Relaxed point defects in Li2FeAlO4 (C2221)

Each is one defect in a periodic cell, named by the atoms that it adds and removes. Nearby atoms may have rearranged, and its site needn't be the most stable one. Unless it was free, the lattice is the bulk crystal's, which may come from another functional.

One O vacancy (Al16Fe16Li32O63, net moment 2 μB), relaxed in r2SCAN+U:
127
Lattice="7.51 -7.4194 -6.3172 15.02 0 -12.6344 0 14.8389 12.6344" pbc="T T T"
O 18.841 -2.283 -12.776
Li 17.382 -3.694 -12.646
O 15.129 -1.405 -12.458
O 17.414 0.144 -11.108
Al 18.769 1.266 -11.075
Li 15.05 -5.022 -11.023
O 13.788 -3.568 -10.966
O 16.472 -3.531 -10.981
Al 15.087 -2.414 -11.008
Li 18.763 -1.393 -11.042
O 20.121 0.134 -11.008
O 15.019 -1.389 -9.58
O 18.7 2.24 -9.616
Li 20.214 3.474 -9.631
Li 12.671 -3.667 -9.463
Fe 13.748 0.004 -9.455
Li 16.429 0.01 -9.469
O 11.198 -2.267 -9.345
O 14.983 1.439 -9.342
O 12.622 -0.135 -7.961
O 16.385 3.573 -7.981
Al 11.256 -1.26 -7.904
Li 11.299 1.384 -7.9
Al 15.036 2.438 -7.896
Li 15.023 5.07 -7.904
Al 19.728 5.363 -7.887
O 9.892 -0.12 -7.837
O 13.654 3.543 -7.839
O 11.33 -2.273 -6.467
O 15.096 1.43 -6.452
Fe 8.766 0.121 -6.366
O 18.876 5.058 -6.428
Li 9.881 -3.679 -6.327
Li 13.632 0.002 -6.339
Fe 12.585 3.726 -6.315
Li 17.418 3.76 -6.342
Li 21.199 7.41 -6.274
O 7.574 -1.344 -6.184
O 11.328 2.307 -6.171
O 14.999 5.96 -6.228
Fe 16.157 7.453 -6.032
O 6.18 -3.511 -4.794
Al 7.54 -2.378 -4.751
O 9.866 0.199 -4.833
Li 15.043 2.38 -4.753
O 13.642 3.867 -4.775
Li 18.807 6.035 -4.819
O 17.502 7.571 -4.755
Li 7.531 -5.041 -4.726
O 8.913 -3.491 -4.68
Li 11.289 -1.387 -4.732
O 12.623 0.149 -4.702
Al 11.267 1.279 -4.746
O 16.363 3.904 -4.683
Al 14.991 5.017 -4.749
O 20.215 7.601 -4.672
Al 18.835 8.697 -4.728
O 7.471 -1.383 -3.295
Li 8.801 0.029 -3.319
O 14.965 6.072 -3.32
O 18.72 9.73 -3.3
Li 5.154 -3.697 -3.158
Fe 6.179 0.013 -3.16
O 11.218 2.188 -3.232
Li 16.469 7.391 -3.168
Fe 13.681 7.468 -3.158
Fe 17.444 11.122 -3.155
Fe 9.991 3.653 -3.126
Li 12.678 3.701 -3.149
O 3.678 -2.302 -3.02
O 7.473 1.405 -3.021
O 11.232 5.075 -3.01
O 14.704 9.052 -2.999
O 5.086 -0.145 -1.658
Al 3.74 -1.287 -1.587
Li 3.739 1.373 -1.597
Al 7.494 2.428 -1.582
O 8.878 3.531 -1.631
Li 7.542 5.073 -1.59
Al 11.266 6.094 -1.577
O 12.618 7.228 -1.64
Li 11.195 8.731 -1.584
Al 14.839 10.07 -1.565
O 16.312 11.053 -1.647
O 13.527 11.378 -1.568
Li 15.171 12.648 -1.584
O 2.37 -0.169 -1.526
O 6.144 3.569 -1.544
O 9.895 7.203 -1.532
O 14.997 8.968 -0.175
O 7.484 1.458 -0.133
O 11.33 5.096 -0.127
Fe 1.323 0.027 0.012
Li 6.068 -0.016 -0.026
Fe 5.06 3.721 -0.036
Li 9.892 3.658 -0.009
Fe 8.83 7.424 -0.011
Li 13.576 7.465 -0.006
O 3.816 2.291 0.128
O 7.574 6.009 0.099
O 11.162 9.562 0.1
Fe 12.555 10.862 0.311
O 6.165 3.894 1.462
Al 7.537 5.005 1.536
O 9.869 7.481 1.548
Li 7.456 2.393 1.552
O 8.886 3.861 1.619
Li 11.243 6.017 1.582
O 12.603 7.563 1.646
Al 11.194 8.645 1.579
O 7.494 6.025 2.971
O 11.171 9.7 2.996
Fe 6.247 7.43 3.093
Fe 9.959 11.155 3.129
Fe 2.481 3.717 3.165
Li 8.909 7.422 3.159
O 3.833 5.036 3.254
O 7.453 8.866 3.287
O 5.27 7.056 4.671
Al 7.541 9.87 4.733
O 8.886 11.008 4.668
Li 7.519 12.541 4.725
Li 4.132 8.72 4.765
O 6.159 10.973 4.795
O 7.592 8.871 6.181
Fe 5.097 11.134 6.329
O 3.902 9.66 6.427
